Relaxed structures from a DFT study of these cases:
- HfCl4 adsorbed on a full inhibitor layer of hexanethiol (bound by HexSH → C6H13S* + ½ H2; 6.1 per nm²) on bare W(110)
- the reaction HfCl4 → HfCl3* + Cl* at a full inhibitor layer of hexanethiol (bound by HexSH → C6H13S* + ½ H2; 6.1 per nm²) on bare W(110)
- the reaction [C6H13S]* + HfCl4 → Cl* + [C6H13S]HfCl3 at a full inhibitor layer of hexanethiol (bound by HexSH → C6H13S* + ½ H2; 6.1 per nm²) on bare W(110)
- HfCl4 adsorbed on a full inhibitor layer of hexanethiol (bound by HexSH → C6H13S* + ½ H2; 6.1 per nm²), less one molecule per cell, on bare W(110)
- the reaction HfCl4 → HfCl3* + Cl* at a full inhibitor layer of hexanethiol (bound by HexSH → C6H13S* + ½ H2; 6.1 per nm²), less one molecule per cell, on bare W(110)
- the reaction [C6H13S]* + HfCl4 → Cl* + [C6H13S]HfCl3 at a full inhibitor layer of hexanethiol (bound by HexSH → C6H13S* + ½ H2; 6.1 per nm²), less one molecule per cell, on bare W(110)

They can include metastable forms and reference structures, such as a clean host or a free molecule. Learned potentials proposed many of the starting structures, and made any amorphous part.

A slab (C54H117S9W84), relaxed in r2SCAN+rVV10 with the first 42 atoms held:
264
Lattice="12.9382 0 0 -5.9863 11.47 0 0 0 30" pbc="T T F"
W 3.862 0.273 6
W 11.586 0.819 6
W 6.373 1.365 6
W 1.159 1.912 6
W 8.883 2.458 6
W 3.669 3.004 6
W -1.545 3.55 6
W 6.179 4.096 6
W 0.965 4.643 6
W 8.69 5.189 6
W 3.476 5.735 6
W -1.738 6.281 6
W 5.986 6.827 6
W 0.772 7.374 6
W 8.497 7.92 6
W 3.283 8.466 6
W -1.931 9.012 6
W 5.793 9.558 6
W 0.579 10.104 6
W -4.635 10.651 6
W 3.09 11.197 6
W 0 0 8.235
W 7.724 0.546 8.235
W 2.51 1.092 8.235
W 10.235 1.639 8.235
W 5.021 2.185 8.235
W -0.193 2.731 8.235
W 7.531 3.277 8.235
W 2.317 3.823 8.235
W 10.042 4.37 8.235
W 4.828 4.916 8.235
W -0.386 5.462 8.235
W 7.338 6.008 8.235
W 2.124 6.554 8.235
W -3.09 7.101 8.235
W 4.635 7.647 8.235
W -0.579 8.193 8.235
W 7.145 8.739 8.235
W 1.931 9.285 8.235
W -3.283 9.832 8.235
W 4.441 10.378 8.235
W -0.772 10.924 8.235
W 3.681 2.998 10.45
W -1.752 6.288 10.444
W 5.992 6.82 10.449
W -1.926 9.011 10.448
W 0.569 10.105 10.447
W 3.857 0.275 10.452
W 11.59 0.836 10.475
W 6.383 1.365 10.453
W 1.179 1.924 10.484
W 8.88 2.455 10.475
W -1.541 3.548 10.505
W 6.178 4.101 10.456
W 0.962 4.645 10.492
W 8.698 5.184 10.457
W 3.476 5.729 10.501
W 0.767 7.371 10.497
W 8.487 7.933 10.452
W 3.28 8.466 10.483
W 5.779 9.55 10.491
W -4.633 10.658 10.467
W 3.09 11.191 10.497
W 7.717 0.544 12.621
W 2.526 1.085 12.636
W 5.034 2.191 12.619
W 10.015 4.381 12.62
W 4.831 4.916 12.624
W 7.348 6.019 12.626
W 2.13 6.571 12.612
W -3.09 7.122 12.634
W -0.586 8.186 12.624
W 7.158 8.739 12.622
W -3.265 9.83 12.645
W 4.488 10.456 12.631
W -0.777 10.934 12.628
W -0.19 2.685 12.674
W 7.53 3.289 12.658
W -5.942 11.465 12.665
W 10.236 1.663 12.796
W 2.361 3.805 12.775
W -0.423 5.504 12.753
W 4.676 7.648 12.77
W 1.906 9.323 12.761
S 3.606 9.022 14.446
S 3.526 2.394 14.516
S 1.253 5.139 14.468
S -2.292 5.852 14.533
S 5.805 6.233 14.508
S 0.086 9.655 14.512
S -4.846 10.136 14.487
S 8.258 1.944 14.555
S 11.563 2.409 14.75
H 11.599 0.129 15.608
H 6.367 0.981 15.733
H 7.931 8.062 15.73
H 3.514 0.367 15.819
H 5.643 4.215 15.822
H 8.697 5.215 15.784
H -1.732 8.695 15.772
C 11.927 1.092 16.006
C 7.404 1.173 16.023
H 1.999 1.264 16.011
C 3.087 1.356 16.012
H 10.044 4.08 16.047
C 9.764 5.136 16.017
H 4.167 5.189 15.954
C 5.26 5.224 15.995
H -0.229 7.789 16.024
C -0.666 8.791 15.998
H 6.511 9.103 15.991
C 7.604 9.08 15.964
H 0.075 1.065 16.122
H -0.267 4.349 16.119
H 3.56 7.346 16.133
H 2.053 8.273 16.083
C 3.14 8.352 16.121
H 7.907 0.211 16.16
H 1.262 3.462 16.162
C 0.818 4.459 16.152
H 10.173 1.257 17.234
C 7.537 2.061 17.25
H 6.828 2.894 17.181
C -4.713 9.625 17.235
H -3.619 9.562 17.164
H 3.21 10.191 17.241
H -0.903 10.554 17.199
C 11.245 1.463 17.313
C 3.611 1.999 17.28
H 4.707 2.014 17.256
H 8.53 2.522 17.265
H 3.297 3.05 17.317
C 1.261 5.28 17.339
H 2.348 5.41 17.337
H 6.884 5.819 17.26
C -2.769 5.873 17.279
C 5.788 5.856 17.269
H -1.676 5.971 17.309
H 0.828 6.286 17.291
H -3.161 6.897 17.254
H 5.528 6.922 17.286
C 3.608 9.171 17.302
H 4.7 9.264 17.287
C -0.389 9.586 17.26
H 0.681 9.822 17.32
H -4.95 10.69 17.327
H 11.338 2.547 17.463
H 8.009 7.836 18.434
H 3.43 0.233 18.511
C 11.822 0.766 18.538
H 2.028 1.276 18.539
C 3.126 1.287 18.538
C 7.328 1.29 18.549
H 5.508 4.122 18.522
H 10.111 4.138 18.544
H 8.613 5.036 18.524
H 4.161 5.232 18.534
C 5.257 5.189 18.533
C 9.704 5.157 18.542
H -1.882 8.63 18.493
C -0.809 8.851 18.529
H 6.643 8.924 18.513
C 7.741 8.899 18.488
H 5.708 11.149 18.457
H 8.032 0.446 18.573
H 6.329 0.838 18.562
H -0.034 0.944 18.569
H 1.236 3.567 18.644
H -0.273 4.456 18.608
C 0.818 4.583 18.625
H 3.545 7.477 18.625
H -0.309 7.875 18.561
H 2.065 8.408 18.596
C 3.158 8.504 18.6
H 10.132 1.043 19.847
C 11.206 1.266 19.838
C 3.62 1.937 19.823
H 4.717 1.923 19.843
C 7.529 2.137 19.799
H 8.522 2.601 19.768
H 3.336 2.997 19.828
H 6.816 2.97 19.8
C 5.787 5.829 19.81
H 6.883 5.765 19.822
C -2.817 5.867 19.823
H -1.729 6.014 19.821
H -3.251 6.875 19.842
H 5.555 6.902 19.805
C -4.659 9.507 19.777
H -3.562 9.458 19.778
C -0.486 9.622 19.804
H 0.581 9.882 19.814
H 3.207 10.258 19.85
H -4.908 10.574 19.803
H -1.022 10.58 19.799
H 11.291 2.361 19.872
C 1.22 5.314 19.897
H 2.308 5.453 19.911
H 0.794 6.325 19.89
C 3.596 9.232 19.861
H 4.69 9.326 19.867
H -0.005 0.886 21.042
H 1.984 1.296 21.049
H 7.99 7.767 21.012
C 7.737 8.834 21.031
H 6.642 8.873 21.01
H 3.341 0.199 21.061
H 8.108 0.517 21.082
C 11.859 0.679 21.081
H 6.396 0.856 21.104
C 3.079 1.264 21.077
C 7.38 1.338 21.087
H 5.445 4.122 21.07
H 10.169 4.112 21.057
H -0.305 4.456 21.142
H 8.632 4.939 21.065
C 9.715 5.11 21.081
C 5.229 5.195 21.077
H 4.135 5.27 21.063
H 3.535 7.503 21.131
H -0.297 7.896 21.066
H 2.049 8.421 21.111
C 3.14 8.525 21.131
H -1.896 8.591 21.057
C -0.832 8.853 21.072
H 5.774 11.059 21.061
H 1.206 3.573 21.155
C 0.784 4.586 21.162
C 7.566 2.179 22.343
C -4.694 9.464 22.321
C -0.506 9.614 22.349
C 11.285 1.226 22.38
H 4.663 1.842 22.442
C 3.574 1.902 22.367
H 11.409 2.311 22.436
H 8.55 2.653 22.355
H 3.301 2.959 22.411
H 6.821 2.977 22.399
C 1.195 5.307 22.438
H 6.856 5.726 22.412
C -2.832 5.821 22.369
C 5.768 5.823 22.355
H -1.751 5.981 22.416
H -3.31 6.801 22.439
H 5.533 6.89 22.398
C 3.564 9.241 22.406
H -3.603 9.419 22.382
H 0.557 9.865 22.397
H 3.152 10.253 22.444
H -4.98 10.517 22.38
H -1.065 10.553 22.403
H 10.217 1.011 22.458
H 2.282 5.415 22.497
H 0.769 6.313 22.477
H 4.653 9.332 22.466
H 3.152 1.41 23.246
H 7.474 1.575 23.249
H 9.815 5.244 23.25
H 5.345 5.351 23.244
H -0.753 9.03 23.239
H 7.841 8.957 23.201
H 11.775 0.788 23.252
H 0.865 4.769 23.329
H 3.225 8.709 23.297

A slab (C54H117S9W84), relaxed in r2SCAN+rVV10 with the first 42 atoms held:
264
Lattice="12.9382 0 0 -5.9863 11.47 0 0 0 30" pbc="T T F"
W 3.862 0.273 6
W 11.586 0.819 6
W 6.373 1.365 6
W 1.159 1.912 6
W 8.883 2.458 6
W 3.669 3.004 6
W -1.545 3.55 6
W 6.179 4.096 6
W 0.965 4.643 6
W 8.69 5.189 6
W 3.476 5.735 6
W -1.738 6.281 6
W 5.986 6.827 6
W 0.772 7.374 6
W 8.497 7.92 6
W 3.283 8.466 6
W -1.931 9.012 6
W 5.793 9.558 6
W 0.579 10.104 6
W -4.635 10.651 6
W 3.09 11.197 6
W 0 0 8.235
W 7.724 0.546 8.235
W 2.51 1.092 8.235
W 10.235 1.639 8.235
W 5.021 2.185 8.235
W -0.193 2.731 8.235
W 7.531 3.277 8.235
W 2.317 3.823 8.235
W 10.042 4.37 8.235
W 4.828 4.916 8.235
W -0.386 5.462 8.235
W 7.338 6.008 8.235
W 2.124 6.554 8.235
W -3.09 7.101 8.235
W 4.635 7.647 8.235
W -0.579 8.193 8.235
W 7.145 8.739 8.235
W 1.931 9.285 8.235
W -3.283 9.832 8.235
W 4.441 10.378 8.235
W -0.772 10.924 8.235
W 8.872 2.463 10.449
W 3.678 2.997 10.449
W -1.749 6.286 10.449
W 5.995 6.82 10.449
W 0.568 10.109 10.449
W -4.625 10.643 10.449
W 3.854 0.277 10.454
W 11.589 0.824 10.487
W 6.379 1.36 10.454
W 1.16 1.908 10.503
W -1.549 3.55 10.502
W 6.171 4.1 10.454
W 0.968 4.648 10.487
W 8.697 5.183 10.454
W 3.478 5.731 10.502
W 0.768 7.374 10.502
W 8.489 7.923 10.454
W 3.286 8.471 10.487
W -1.924 9.007 10.454
W 5.795 9.555 10.503
W 3.086 11.197 10.502
W 7.715 0.547 12.629
W 2.516 1.084 12.628
W 5.035 2.188 12.629
W -0.177 2.758 12.602
W 7.527 3.292 12.629
W 10.032 4.37 12.628
W 4.833 4.908 12.628
W 7.353 6.011 12.629
W 2.141 6.582 12.602
W -3.094 7.115 12.629
W -0.589 8.194 12.629
W 7.15 8.731 12.628
W -3.268 9.835 12.629
W 4.458 10.405 12.602
W -0.776 10.938 12.629
W 10.205 1.684 12.778
W 2.371 3.818 12.778
W -0.416 5.507 12.778
W 4.689 7.641 12.779
W 1.901 9.331 12.778
W -5.932 11.464 12.779
S 11.893 1.326 14.477
S 8.392 2.023 14.524
S 3.51 2.369 14.524
S 1.272 5.149 14.477
S -2.228 5.847 14.524
S 5.827 6.192 14.524
S 3.59 8.973 14.477
S 0.089 9.67 14.524
S -4.794 10.015 14.524
H 3.481 0.308 15.78
H 6.576 1.046 15.778
H 5.797 4.131 15.779
H 8.895 4.867 15.777
H 8.114 7.955 15.779
H -1.727 8.692 15.778
H 8.07 0.111 15.985
C 7.647 1.12 15.993
H 1.96 1.199 15.983
C 3.051 1.292 15.993
H 10.389 3.934 15.985
C 9.965 4.943 15.993
H 4.277 5.024 15.983
C 5.368 5.115 15.993
H -0.234 7.757 15.984
C -0.656 8.766 15.993
H 6.594 8.847 15.982
C 7.684 8.939 15.992
H 10.343 0.485 16.088
C 11.43 0.566 16.123
H 1.236 3.386 16.089
H -0.278 4.308 16.088
C 0.809 4.39 16.123
H 3.556 7.21 16.089
H 2.04 8.129 16.088
C 3.128 8.213 16.123
H 5.87 11.033 16.089
H 4.672 1.949 17.234
H 7.475 2.863 17.232
H 6.991 5.768 17.234
H -3.148 6.685 17.232
H -3.632 9.594 17.234
H -0.826 10.509 17.233
C 11.907 1.35 17.323
H 0.06 1.455 17.294
C 3.576 1.912 17.273
C 7.951 1.875 17.272
H 9.029 2.067 17.336
H 11.5 2.368 17.293
H 3.245 2.956 17.336
C 1.285 5.174 17.323
H 2.376 5.279 17.295
C -2.67 5.697 17.272
C 5.895 5.733 17.272
H -1.592 5.891 17.336
H 0.879 6.192 17.293
H 5.566 6.779 17.336
C 3.603 8.997 17.323
H 4.693 9.105 17.294
C -0.351 9.52 17.272
C -4.728 9.558 17.273
H 0.728 9.711 17.336
H 3.194 10.014 17.293
H -5.058 10.603 17.336
H 3.469 0.127 18.486
H 7.963 0.133 18.536
H 6.419 0.951 18.485
H 2.027 1.113 18.535
C 7.501 1.13 18.525
C 3.123 1.167 18.525
H 5.782 3.949 18.485
H 10.284 3.956 18.536
H 8.738 4.771 18.485
H 4.344 4.939 18.535
C 5.441 4.99 18.525
C 9.82 4.951 18.525
H -0.34 7.778 18.536
H 8.099 7.773 18.485
H -1.883 8.598 18.485
C -0.801 8.775 18.525
H 6.659 8.762 18.535
C 7.756 8.815 18.524
H 10.394 0.551 18.63
C 11.486 0.661 18.618
H 1.264 3.463 18.631
H -0.228 4.375 18.63
C 0.864 4.485 18.618
H 3.587 7.286 18.631
H 2.092 8.193 18.63
C 3.183 8.307 18.618
H 5.9 11.109 18.63
C 3.605 1.823 19.813
H 4.702 1.856 19.819
C 7.857 1.863 19.812
H 8.937 2.064 19.83
H 7.375 2.849 19.818
H 3.28 2.872 19.831
C 5.925 5.645 19.812
C -2.764 5.685 19.812
H 7.022 5.673 19.819
H -1.685 5.889 19.83
H -3.249 6.67 19.818
H 5.604 6.695 19.83
C -4.699 9.47 19.813
H -3.602 9.5 19.819
C -0.444 9.508 19.812
H 0.636 9.707 19.83
H -5.022 10.519 19.83
H -0.925 10.494 19.818
C 11.933 1.393 19.875
H 0.087 1.503 19.868
H 11.533 2.416 19.866
C 1.311 5.217 19.875
H 2.403 5.327 19.868
H 0.911 6.24 19.866
C 3.628 9.041 19.875
H 4.719 9.154 19.867
H 3.224 10.062 19.866
H 3.424 0.07 21.045
H 6.39 0.887 21.046
H 5.736 3.892 21.045
H 8.71 4.704 21.045
H 8.053 7.717 21.045
H -1.913 8.534 21.045
H 7.954 0.114 21.054
H 10.408 0.579 21.149
H 2.012 1.094 21.053
C 3.108 1.119 21.069
C 7.465 1.096 21.069
H 10.277 3.937 21.054
H -0.214 4.404 21.149
H 4.328 4.923 21.053
C 5.425 4.943 21.068
C 9.785 4.917 21.069
H -0.35 7.759 21.054
H 2.107 8.221 21.15
C -0.837 8.742 21.069
H 6.644 8.745 21.053
C 7.74 8.767 21.068
C 11.499 0.688 21.153
H 1.275 3.49 21.15
C 0.877 4.512 21.153
H 3.6 7.313 21.15
C 3.197 8.333 21.153
H 5.911 11.136 21.15
C 11.94 1.408 22.419
C 3.587 1.776 22.356
H 4.679 1.781 22.415
C 7.823 1.827 22.356
H 8.899 2.016 22.414
H 3.253 2.816 22.415
H 7.319 2.795 22.413
C 1.318 5.233 22.42
C -2.798 5.649 22.356
C 5.906 5.598 22.356
H 6.999 5.597 22.414
H -1.723 5.843 22.413
H -3.306 6.616 22.413
H 5.578 6.639 22.414
C 3.636 9.056 22.42
C -4.718 9.422 22.356
H -3.626 9.424 22.414
C -0.478 9.471 22.356
H 0.598 9.659 22.414
H -0.981 10.441 22.413
H -5.048 10.463 22.414
H 0.091 1.499 22.463
H 11.53 2.421 22.461
H 2.407 5.323 22.463
H 0.907 6.245 22.461
H 4.725 9.151 22.463
H 3.221 10.067 22.461
H 7.537 1.25 23.238
H 3.209 1.253 23.238
H 5.525 5.078 23.238
H 9.857 5.071 23.238
H -0.766 8.895 23.238
H 7.841 8.901 23.238
H 11.613 0.878 23.316
H 0.991 4.702 23.316
H 3.311 8.524 23.317

A slab (C54Cl4H117HfS9W84), relaxed in r2SCAN+rVV10 with the first 42 atoms held:
269
Lattice="12.9382 0 0 -5.9863 11.47 0 0 0 35" pbc="T T F"
W 3.862 0.273 6
W 11.586 0.819 6
W 6.373 1.365 6
W 1.159 1.912 6
W 8.883 2.458 6
W 3.669 3.004 6
W -1.545 3.55 6
W 6.179 4.096 6
W 0.965 4.643 6
W 8.69 5.189 6
W 3.476 5.735 6
W -1.738 6.281 6
W 5.986 6.827 6
W 0.772 7.374 6
W 8.497 7.92 6
W 3.283 8.466 6
W -1.931 9.012 6
W 5.793 9.558 6
W 0.579 10.104 6
W -4.635 10.651 6
W 3.09 11.197 6
W 0 0 8.235
W 7.724 0.546 8.235
W 2.51 1.092 8.235
W 10.235 1.639 8.235
W 5.021 2.185 8.235
W -0.193 2.731 8.235
W 7.531 3.277 8.235
W 2.317 3.823 8.235
W 10.042 4.37 8.235
W 4.828 4.916 8.235
W -0.386 5.462 8.235
W 7.338 6.008 8.235
W 2.124 6.554 8.235
W -3.09 7.101 8.235
W 4.635 7.647 8.235
W -0.579 8.193 8.235
W 7.145 8.739 8.235
W 1.931 9.285 8.235
W -3.283 9.832 8.235
W 4.441 10.378 8.235
W -0.772 10.924 8.235
W -1.78 6.287 10.434
W 0.806 7.358 10.435
W -1.936 9.011 10.444
W 3.864 0.259 10.491
W 11.604 0.829 10.474
W 6.383 1.354 10.497
W 1.145 1.906 10.485
W 8.878 2.47 10.456
W 3.69 2.984 10.45
W -1.539 3.554 10.458
W 6.174 4.094 10.458
W 0.97 4.635 10.456
W 8.692 5.199 10.465
W 3.49 5.745 10.494
W 5.991 6.832 10.461
W 8.497 7.939 10.48
W 3.278 8.466 10.501
W 5.786 9.562 10.485
W 0.571 10.127 10.491
W -4.635 10.653 10.461
W 3.073 11.189 10.491
W -0.599 8.124 12.526
W 10.215 1.668 12.574
W 7.509 3.281 12.646
W 2.394 3.828 12.589
W 4.828 4.907 12.63
W -0.429 5.478 12.559
W 7.348 6.031 12.624
W 7.122 8.746 12.625
W 0.023 0.073 12.738
W 2.529 1.078 12.662
W 4.982 2.195 12.681
W 10.014 4.354 12.692
W -3.094 7.064 12.725
W 4.646 7.658 12.749
W 1.906 9.232 12.713
W -3.316 9.847 12.713
W 4.483 10.426 12.672
W -0.767 10.874 12.713
W 7.759 0.629 12.774
W -0.147 2.781 12.75
W 2.035 6.484 12.75
S 0.941 4.695 14.338
S -1.632 9.12 14.396
S 5.793 6.282 14.504
S 2.855 7.873 14.494
S -4.934 9.97 14.557
Cl 1.035 10.672 14.61
S -0.546 1.41 14.723
S 3.542 1.974 14.719
S -2.696 5.686 14.743
S 7.872 2.315 14.837
Cl 4.662 10.202 15.125
Hf 9.985 1.087 15.407
H 8.075 7.765 15.504
H 5.104 4.275 15.704
H -0.104 8.028 15.759
H 5.741 2.531 15.936
C 5.022 5.336 15.934
H 3.963 5.601 15.896
C 7.746 8.712 15.923
H 4.758 0.3 16.035
H 8.177 6.033 15.993
H -2.948 11.402 15.958
C 3.764 0.733 16.115
H 1.369 0.918 16.094
H 8.79 4.387 16.146
C 0.456 4.927 16.117
H -0.004 5.917 16.118
C -1.049 8.469 16.066
H 6.664 8.679 16.067
C 6.68 2.079 16.243
H -0.354 4.204 16.232
C 9.068 5.437 16.168
H -1.75 7.651 16.233
H 6.545 1.001 16.31
C 0.379 1.287 16.333
C 2.34 8.151 16.281
H 1.853 9.123 16.268
H 1.604 7.371 16.465
H 0.439 2.291 16.749
H 6.669 10.797 16.838
Cl 10.672 2.87 16.903
H 2.104 3.878 17.041
H -3.414 8.777 17.114
H 4.186 8.884 17.089
C 12.552 0.331 17.238
H 11.48 0.536 17.219
C 1.502 4.776 17.199
H 6.719 5.349 17.231
H 2.201 5.616 17.186
C 5.693 5.711 17.244
C -4.452 9.098 17.191
H -0.06 10.044 17.171
H 5.776 6.799 17.324
H 3.915 7.169 17.338
C 3.43 8.136 17.324
C -0.897 9.347 17.286
H -4.418 10.185 17.298
C 3.546 1.482 17.423
H 2.572 1.976 17.387
H -2.093 5.501 17.368
H -1.79 9.947 17.447
Cl 2.904 11.463 17.352
H 4.277 2.292 17.488
C 9.798 5.803 17.459
H 8.315 2.49 17.567
C 7.235 2.601 17.563
H -3.135 6.889 17.572
H 7.04 3.665 17.658
H 4.711 4.109 18.312
H 7.82 7.407 18.346
H 0.222 7.826 18.33
C 7.845 8.495 18.437
H 6.553 0.81 18.532
C 0.769 4.722 18.542
C 4.956 5.165 18.468
C -0.664 8.446 18.503
H 6.794 8.811 18.483
H 0.19 3.792 18.583
H 9.227 4.094 18.625
H 0.024 5.528 18.566
H 3.994 5.674 18.568
H -1.501 7.746 18.592
H 2.181 9.297 18.633
H -3.075 11.278 18.631
C -0.012 0.352 18.722
C 3.605 0.652 18.702
C 9.239 5.179 18.734
C 2.852 8.437 18.704
H 4.597 0.216 18.821
H 1.034 0.642 18.846
C 6.684 1.867 18.783
H 8.204 5.49 18.885
H 5.696 2.256 19.037
H 2.242 7.592 19.041
H 6.866 10.797 19.092
H -0.84 2.257 19.391
H 4.51 9.601 19.421
H 11 0.904 19.503
C 12.049 1.193 19.643
H 2.466 4.121 19.732
H -3.339 8.573 19.69
C -4.389 8.885 19.731
H 8.503 1.412 19.838
H 2.283 1.935 19.831
H 6.564 4.601 19.781
C 1.644 4.84 19.78
H -1.842 5.262 19.808
C 5.741 5.321 19.767
H 2.112 5.829 19.804
H 6.206 6.314 19.793
H 4.608 7.893 19.84
C 3.915 8.739 19.753
C -0.508 9.193 19.82
H 0.335 9.894 19.754
H -4.369 9.974 19.819
C 3.274 1.476 19.942
C 7.565 1.95 20.024
H 3.977 2.314 20.016
C -2.89 5.538 19.972
H -1.399 9.803 19.998
H -2.899 6.624 20.117
H 7.841 2.989 20.222
H 0.573 7.629 20.822
H 7.983 7.209 20.95
H 6.81 8.508 20.927
H 6.483 0.377 21.004
H 4.367 4.184 20.965
C 4.901 5.138 21.023
H -0.071 5.236 20.993
C -0.309 8.254 21.002
C 7.885 8.299 20.97
H 2.642 9.918 21.004
C -0.479 0.978 21.095
H 0.517 3.594 21.114
H 9.682 3.779 21.145
C 0.843 4.638 21.06
H 4.125 5.911 21.054
H -1.157 7.562 21.054
C 3.289 9.038 21.109
C 3.318 0.674 21.236
H 0.557 1.307 21.228
C 6.852 1.381 21.244
C 9.538 4.86 21.238
H -3.432 11.361 21.199
H 4.278 0.155 21.302
H 8.456 5.015 21.313
H 6.483 11.37 21.299
H 5.961 1.988 21.441
H 2.628 8.209 21.385
H 10.523 1.364 21.975
H -1.351 2.764 21.964
H 4.963 10.099 21.994
C 11.56 1.68 22.099
C 4.294 9.267 22.227
H 6.443 4.361 22.336
C 1.587 5.017 22.333
C 5.718 5.179 22.306
H 1.872 6.073 22.319
H -3.395 8.731 22.303
C -4.482 8.845 22.272
C -0.168 8.981 22.332
H 0.688 9.66 22.326
H 8.529 0.601 22.375
H 6.277 6.116 22.389
H 4.912 8.378 22.387
H -4.704 9.909 22.381
C 7.709 1.313 22.499
C 3.122 1.526 22.482
H 2.17 2.06 22.456
H 2.5 4.432 22.455
H -1.658 5.192 22.498
C -2.737 5.361 22.514
H -1.059 9.579 22.546
H 3.915 2.275 22.573
H -2.9 6.433 22.645
H 8.15 2.286 22.732
H 11.856 1.465 23.128
H 8.041 8.329 23.14
H 0.966 4.853 23.217
H 5.081 5.092 23.188
H -0.033 8.28 23.159
H 3.795 9.497 23.171
H 3.137 0.918 23.389
H 7.124 0.994 23.365
H 9.802 4.854 23.396
